Relaxed surfaces of KRb3Fe2Li2F12 (P4/nmm)

Miller indices refer to the conventional cell with roughly a = 5.7 Å, c = 16.4 Å. A slab's termination, or an adsorbate's site, needn't be the most stable one. Unless it was free, the lattice is the bulk crystal's, which may come from another functional.

A (102) slab (72 F, 12 Fe, 6 K, 12 Li and 18 Rb atoms), relaxed in r2SCAN with the first 44 atoms held:
120
Lattice="5.7478 0 0 0 19.9939 0 0 0 30.0393" pbc="T T F"
Li 4.311 15.8 12.609
Li 1.437 0.866 12.653
Li 4.311 5.909 12.684
Li 1.437 10.97 12.727
Rb 4.311 2.561 13.844
K 4.311 12.558 13.844
F 0.058 14.947 13.837
F 2.816 14.947 13.837
Rb 1.437 17.511 13.812
F 2.929 0.007 13.873
F 5.692 0.007 13.873
F 1.437 2.659 13.912
F 0.056 5.051 13.905
F 2.818 5.051 13.905
Rb 1.437 7.606 13.876
F 4.311 7.697 13.941
F 2.932 10.103 13.946
F 5.69 10.103 13.946
F 1.437 12.584 13.862
F 4.311 17.611 13.882
Fe 1.437 4.257 15.036
Fe 1.437 14.17 14.976
Fe 4.311 19.207 15.004
Fe 4.311 9.295 15.063
F 4.311 0.812 16.127
F 0.058 13.361 16.093
F 2.816 13.361 16.093
F 1.437 15.767 16.099
F 2.929 18.413 16.134
F 5.692 18.413 16.134
Rb 1.437 0.909 16.195
F 0.056 3.463 16.166
F 2.818 3.463 16.166
F 1.437 5.854 16.158
Rb 4.311 5.954 16.228
F 2.932 8.518 16.202
F 5.69 8.518 16.202
K 1.437 10.906 16.195
F 4.311 10.88 16.177
Rb 4.311 15.858 16.163
Li 4.311 12.495 17.312
Li 4.311 2.604 17.387
Li 1.437 7.665 17.43
Li 1.437 17.555 17.355
Li 1.437 4.218 8.666
Li 1.437 14.197 8.656
Rb 1.437 0.683 8.992
F 4.311 1.029 9.147
F 2.927 3.382 9.097
F 5.694 3.382 9.097
Rb 4.311 6.03 9.104
Rb 1.437 10.751 9.069
F 1.437 5.904 9.201
F 4.311 11.076 9.224
F 2.933 13.434 9.175
F 5.688 13.434 9.175
F 1.437 15.852 9.185
F 0.072 18.197 9.223
F 2.802 18.197 9.223
F 0.092 8.3 9.261
F 2.781 8.3 9.261
K 4.311 16.003 9.287
Fe 4.311 2.542 10.246
Fe 4.311 12.591 10.317
Fe 1.437 17.484 10.306
Fe 1.437 7.558 10.351
F 2.914 1.773 11.377
F 5.707 1.773 11.377
F 4.311 4.152 11.361
F 4.311 14.195 11.426
F 0.064 16.631 11.444
F 2.81 16.631 11.444
F 1.437 19.1 11.432
Rb 4.311 19.195 11.398
F 0.054 6.723 11.482
F 2.82 6.723 11.482
F 1.437 9.165 11.486
Rb 4.311 9.26 11.454
F 2.913 11.852 11.457
F 5.709 11.852 11.457
Rb 1.437 4.22 11.595
K 1.437 14.211 11.618
K 4.311 9.253 18.421
Rb 4.311 19.244 18.444
Rb 1.437 4.269 18.641
F 4.311 4.365 18.608
F 2.938 6.833 18.596
F 5.684 6.833 18.596
F 1.437 9.269 18.613
F 0.039 11.612 18.582
F 2.835 11.612 18.582
Rb 1.437 14.205 18.586
F 4.311 14.299 18.553
F 2.928 16.742 18.558
F 5.694 16.742 18.558
F 0.04 1.697 18.662
F 2.834 1.697 18.662
F 1.437 19.313 18.678
Fe 4.311 5.98 19.733
Fe 1.437 10.873 19.722
Fe 4.311 15.907 19.688
Fe 1.437 0.928 19.793
F 2.946 5.267 20.816
F 5.676 5.267 20.816
K 1.437 7.462 20.752
F 1.437 12.388 20.816
F 2.966 15.164 20.779
F 5.655 15.164 20.779
F 4.311 17.561 20.838
F 0.053 0.088 20.943
F 2.82 0.088 20.943
F 1.437 2.441 20.892
F 4.311 7.612 20.855
F 0.059 10.031 20.864
F 2.815 10.031 20.864
Rb 1.437 17.435 20.935
Rb 4.311 2.787 21.048
Rb 4.311 12.714 20.971
Li 4.311 9.267 21.383
Li 4.311 19.246 21.373

A (001) slab (24 F, 4 Fe, 2 K, 4 Li and 6 Rb atoms), relaxed in r2SCAN with the first 17 atoms held:
40
Lattice="5.7478 0 0 0 5.7478 0 0 0 32.2587" pbc="T T F"
F 0.058 0.058 13.933
F 2.816 0.058 13.933
F 0.058 2.816 13.933
F 2.816 2.816 13.933
Li 4.311 4.311 13.925
Fe 1.437 1.437 13.952
F 1.437 1.437 15.905
Rb 4.311 1.437 16.016
Rb 1.437 4.311 16.016
F 4.311 4.311 16.139
Li 1.437 1.437 18.091
F 2.929 2.929 18.09
F 5.692 2.929 18.09
Fe 4.311 4.311 18.09
F 2.929 5.692 18.09
F 5.692 5.692 18.09
F 4.311 4.311 20.044
Rb 4.311 1.437 8.017
F 4.311 4.311 8.02
Fe 4.311 4.311 9.92
F 2.942 2.886 9.973
F 5.679 2.886 9.973
F 2.942 5.735 9.973
F 5.679 5.735 9.973
Li 1.437 1.437 10.206
K 1.437 4.311 11.888
F 4.311 4.311 11.879
F 1.437 1.437 12.024
K 4.311 1.437 11.974
Rb 4.311 1.437 20.236
Rb 1.437 4.311 20.161
F 1.437 1.437 20.327
Li 4.311 4.311 21.951
F 0.067 0.011 22.255
F 2.807 0.011 22.255
Fe 1.437 1.437 22.302
F 0.067 2.863 22.255
F 2.807 2.863 22.255
F 1.437 1.437 24.198
Rb 1.437 4.311 24.209

A (114) slab (96 F, 16 Fe, 8 K, 16 Li and 24 Rb atoms), relaxed in r2SCAN with the first 64 atoms held:
160
Lattice="8.1286 0 0 0 23.063 0 0 0 27.4482" pbc="T T F"
Li 0 20.143 12.21
F 2.114 20.149 12.216
F 6.014 20.149 12.216
Fe 4.064 20.162 12.229
Rb 2.032 23.059 12.243
Rb 6.096 23.059 12.243
Li 0 2.9 12.264
F 2.111 2.899 12.263
Fe 4.064 2.899 12.263
F 6.018 2.899 12.263
Rb 2.032 5.802 12.283
Rb 6.096 5.802 12.283
Li 0 8.704 12.302
F 2.111 8.704 12.302
Fe 4.064 8.704 12.302
F 6.018 8.704 12.302
Rb 2.032 11.607 12.323
Rb 6.096 11.607 12.323
F 2.114 14.517 12.349
Fe 4.064 14.504 12.336
F 6.014 14.517 12.349
K 2.032 17.333 12.283
K 6.096 17.333 12.283
Li 0 14.523 12.355
F 4.064 1.522 13.649
F 4.064 4.285 13.64
F 4.064 18.774 13.599
F 4.064 21.547 13.606
F 4.064 7.327 13.688
F 4.064 10.088 13.678
F 4.064 13.143 13.733
F 0 15.923 13.746
F 4.064 15.879 13.702
F 0 18.659 13.716
F 0 1.411 13.76
F 0 4.454 13.808
F 0 7.216 13.8
F 0 10.254 13.843
F 0 13.027 13.849
F 0 21.713 13.77
Fe 0 0.034 15.146
F 1.954 0.034 15.146
Li 4.064 0.035 15.146
F 6.175 0.034 15.146
Fe 0 17.298 15.112
F 1.95 17.284 15.099
Li 4.064 17.278 15.093
F 6.178 17.284 15.099
Rb 2.032 20.194 15.126
Rb 6.096 20.194 15.126
Rb 2.032 2.937 15.166
Rb 6.096 2.937 15.166
Fe 0 5.839 15.185
F 1.954 5.839 15.185
Li 4.064 5.839 15.185
F 6.175 5.839 15.185
Rb 2.032 8.743 15.205
Rb 6.096 8.743 15.205
Fe 0 11.639 15.219
F 1.95 11.653 15.232
Li 4.064 11.658 15.238
F 6.178 11.653 15.232
K 2.032 14.468 15.166
K 6.096 14.468 15.166
F 0 1.344 8.082
F 0 4.415 8.117
F 0 7.183 8.126
F 0 10.215 8.153
F 0 12.976 8.159
F 0 15.986 8.172
F 0 18.771 8.229
F 0 21.602 8.159
Rb 1.933 2.885 9.231
Rb 6.196 2.885 9.231
Rb 1.941 8.697 9.271
Rb 6.188 8.697 9.271
Rb 1.938 14.478 9.31
Rb 6.191 14.478 9.31
Fe 0 23.034 9.326
Fe 0 5.797 9.356
F 2.059 5.797 9.442
F 6.07 5.797 9.442
Fe 0 11.593 9.393
Fe 0 17.355 9.421
K 1.839 20.193 9.399
K 6.29 20.193 9.399
F 2.054 23.02 9.416
F 6.075 23.02 9.416
F 2.061 11.597 9.479
F 6.067 11.597 9.479
F 2.047 17.366 9.523
F 6.082 17.366 9.523
Li 4.064 5.802 9.832
Li 4.064 17.337 9.827
Li 4.064 23.044 9.784
Li 4.064 11.601 9.868
F 0 1.363 10.768
F 4.064 1.541 10.836
F 4.064 4.244 10.842
F 0 4.412 10.804
F 0 7.171 10.811
F 0 10.213 10.843
F 0 12.965 10.846
F 4.064 18.844 10.817
F 4.064 21.499 10.796
F 0 21.668 10.808
F 4.064 7.349 10.879
F 4.064 10.051 10.882
F 4.064 13.148 10.914
F 4.064 15.856 10.925
F 0 15.995 10.88
F 0 18.706 10.887
F 0 15.946 16.523
F 0 18.653 16.534
F 0 1.39 16.57
F 4.064 1.567 16.638
F 4.064 4.327 16.645
F 0 4.494 16.607
F 0 7.197 16.612
F 4.064 10.134 16.64
F 0 12.958 16.631
F 4.064 13.095 16.562
F 4.064 15.807 16.568
F 4.064 18.837 16.603
F 4.064 21.589 16.606
F 0 21.751 16.567
F 4.064 7.376 16.68
F 0 10.303 16.653
Li 0 2.937 17.616
Li 0 14.465 17.621
Li 0 20.2 17.58
Li 0 8.758 17.664
F 2.017 14.436 17.925
F 6.111 14.436 17.925
F 2.006 2.941 18.007
F 6.123 2.941 18.007
F 2.011 8.781 18.032
F 6.118 8.781 18.032
K 2.225 11.609 18.049
K 5.903 11.609 18.049
Fe 4.064 14.447 18.027
F 2.003 20.205 17.969
F 6.126 20.205 17.969
Fe 4.064 2.942 18.092
Fe 4.064 8.767 18.122
Rb 2.126 17.324 18.139
Rb 6.002 17.324 18.139
Fe 4.064 20.209 18.055
Rb 2.124 0.041 18.177
Rb 6.005 0.041 18.177
Rb 2.131 5.854 18.217
Rb 5.997 5.854 18.217
F 4.064 13.031 19.219
F 4.064 1.555 19.322
F 4.064 4.324 19.331
F 4.064 10.2 19.289
F 4.064 15.816 19.276
F 4.064 18.826 19.289
F 4.064 21.587 19.295
F 4.064 7.395 19.366

A (203) slab (120 F, 20 Fe, 10 K, 20 Li and 30 Rb atoms), relaxed in r2SCAN with the first 84 atoms held:
200
Lattice="5.7478 0 0 0 36.9833 0 0 0 30.4464" pbc="T T F"
F 4.311 22.273 12.625
Rb 4.311 3.886 12.681
F 1.437 3.991 12.736
Rb 1.437 22.378 12.681
F 2.929 19.9 12.936
F 5.692 19.9 12.936
F 2.929 1.357 13.035
F 5.692 1.357 13.035
Fe 4.311 10.72 13.034
Li 1.437 29.236 13.047
F 1.437 17.271 13.238
Rb 4.311 17.37 13.29
Rb 1.437 35.862 13.29
F 4.311 35.97 13.347
F 0.058 14.884 13.539
F 2.816 14.884 13.539
Fe 1.437 5.72 13.647
Li 4.311 24.211 13.647
F 0.058 33.322 13.641
F 2.816 33.322 13.641
F 4.311 12.434 13.937
K 1.437 12.462 13.952
F 1.437 30.981 13.967
K 4.311 30.954 13.952
Fe 4.311 0.713 14.257
F 2.932 10.094 14.263
F 5.69 10.094 14.263
Li 1.437 19.205 14.257
F 2.932 28.531 14.365
F 5.69 28.531 14.365
F 1.437 7.446 14.557
Rb 4.311 7.554 14.614
Rb 1.437 26.046 14.614
F 4.311 26.144 14.666
F 0.056 5.076 14.869
F 2.818 5.076 14.869
Li 4.311 14.18 14.857
Fe 1.437 32.696 14.87
F 0.056 23.515 14.968
F 2.818 23.515 14.968
F 4.311 2.441 15.168
Rb 1.437 2.546 15.223
Rb 4.311 21.038 15.223
F 1.437 21.143 15.279
F 2.929 0.068 15.479
F 5.692 0.068 15.479
Li 1.437 9.404 15.589
F 2.929 18.508 15.577
F 5.692 18.508 15.577
Fe 4.311 27.872 15.576
Rb 1.437 16.03 15.832
F 1.437 34.423 15.78
Rb 4.311 34.522 15.832
F 4.311 16.138 15.889
F 0.058 32.036 16.081
F 2.816 32.036 16.081
Li 4.311 4.379 16.189
F 0.058 13.49 16.184
F 2.816 13.49 16.184
Fe 1.437 22.871 16.19
F 1.437 11.15 16.509
K 4.311 11.122 16.494
K 1.437 29.614 16.494
F 4.311 29.586 16.48
Fe 4.311 17.864 16.799
F 2.932 27.245 16.805
F 5.69 27.245 16.805
Li 1.437 36.357 16.8
F 2.932 8.7 16.908
F 5.69 8.7 16.908
F 1.437 24.598 17.099
Rb 1.437 6.214 17.156
F 4.311 6.313 17.208
Rb 4.311 24.706 17.156
Fe 1.437 12.864 17.413
F 0.056 22.227 17.412
F 2.818 22.227 17.412
Li 4.311 31.332 17.4
F 0.056 3.684 17.51
F 2.818 3.684 17.51
F 4.311 19.593 17.71
Rb 4.311 1.206 17.766
F 1.437 1.311 17.821
Rb 1.437 19.698 17.766
Rb 1.437 1.612 7.98
F 2.923 4.141 8.032
F 5.699 4.141 8.032
F 4.311 1.788 8.294
Li 1.437 31.958 8.598
F 0.072 36.006 8.626
F 2.802 36.006 8.626
F 1.437 33.665 8.915
K 4.311 33.854 8.975
Fe 4.311 3.487 9.084
F 2.926 31.237 9.207
F 5.696 31.237 9.207
Rb 1.437 28.59 9.444
F 4.311 28.91 9.562
Fe 1.437 35.457 9.782
Rb 1.437 5.175 9.939
Li 1.437 22.007 9.854
F 0.093 26.141 9.929
F 2.781 26.141 9.929
F 1.437 23.742 10.147
Rb 4.311 23.897 10.062
F 4.311 5.349 10.174
F 2.932 2.879 10.433
F 5.69 2.879 10.433
Fe 4.311 30.563 10.445
F 2.919 21.212 10.451
F 5.703 21.212 10.451
Rb 4.311 0.309 10.649
Rb 1.437 18.61 10.646
F 1.437 0.211 10.704
F 4.311 18.898 10.822
F 0.066 34.742 11.039
F 2.808 34.742 11.039
Li 1.437 12.077 11.081
F 0.071 16.12 11.134
F 2.803 16.12 11.134
Fe 1.437 25.551 11.105
F 4.311 32.295 11.328
Li 4.311 6.6 11.409
F 1.437 13.768 11.433
Li 1.437 2.023 11.531
K 4.311 14.029 11.467
K 1.437 32.355 11.521
Fe 4.311 20.552 11.708
F 2.915 29.959 11.673
F 5.707 29.959 11.673
F 2.917 11.372 11.799
F 5.704 11.372 11.799
F 1.437 27.27 12.035
Rb 4.311 27.397 11.996
Rb 1.437 8.868 12.093
F 4.311 9.029 12.112
Fe 1.437 15.58 12.296
F 0.054 24.835 12.316
F 2.819 24.835 12.316
Li 4.311 34.101 12.273
F 0.086 6.457 12.414
F 2.788 6.457 12.414
F 2.959 17.127 18.033
F 5.662 17.127 18.033
F 2.928 35.732 18.13
F 5.693 35.732 18.13
Fe 4.311 8.003 18.151
Li 1.437 26.466 18.174
F 1.437 14.555 18.335
Rb 4.311 14.716 18.354
F 4.311 33.297 18.411
Rb 1.437 33.17 18.45
F 0.043 12.212 18.648
F 2.831 12.212 18.648
Fe 1.437 3.032 18.738
F 0.041 30.609 18.774
F 2.833 30.609 18.774
Li 4.311 21.56 18.915
K 4.311 28.212 18.926
K 1.437 9.554 18.979
F 4.311 9.816 19.013
Li 1.437 16.984 19.038
F 1.437 28.273 19.119
F 2.945 7.464 19.313
F 5.677 7.464 19.313
Fe 4.311 35.016 19.342
Li 4.311 11.507 19.366
F 2.94 25.826 19.408
F 5.682 25.826 19.408
F 1.437 4.686 19.625
F 4.311 23.372 19.742
Rb 4.311 4.974 19.801
Rb 1.437 23.275 19.798
F 0.045 2.372 19.995
F 2.829 2.372 19.995
F 0.058 20.705 20.013
F 2.816 20.705 20.013
Fe 1.437 30.004 20.001
F 1.437 18.234 20.273
F 4.311 36.825 20.299
Rb 1.437 36.67 20.384
Rb 4.311 18.409 20.508
F 2.967 34.426 20.517
F 5.655 34.426 20.517
Li 4.311 1.577 20.592
Fe 4.311 25.11 20.664
F 1.437 31.657 20.885
Rb 4.311 31.977 21.002
F 0.052 29.329 21.24
F 2.822 29.329 21.24
Fe 1.437 20.097 21.363
K 1.437 26.713 21.472
F 4.311 26.902 21.531
F 2.946 24.561 21.821
F 5.676 24.561 21.821
Li 4.311 28.609 21.849
F 1.437 21.796 22.152
F 0.049 19.443 22.415
F 2.825 19.443 22.415
Rb 4.311 21.972 22.466
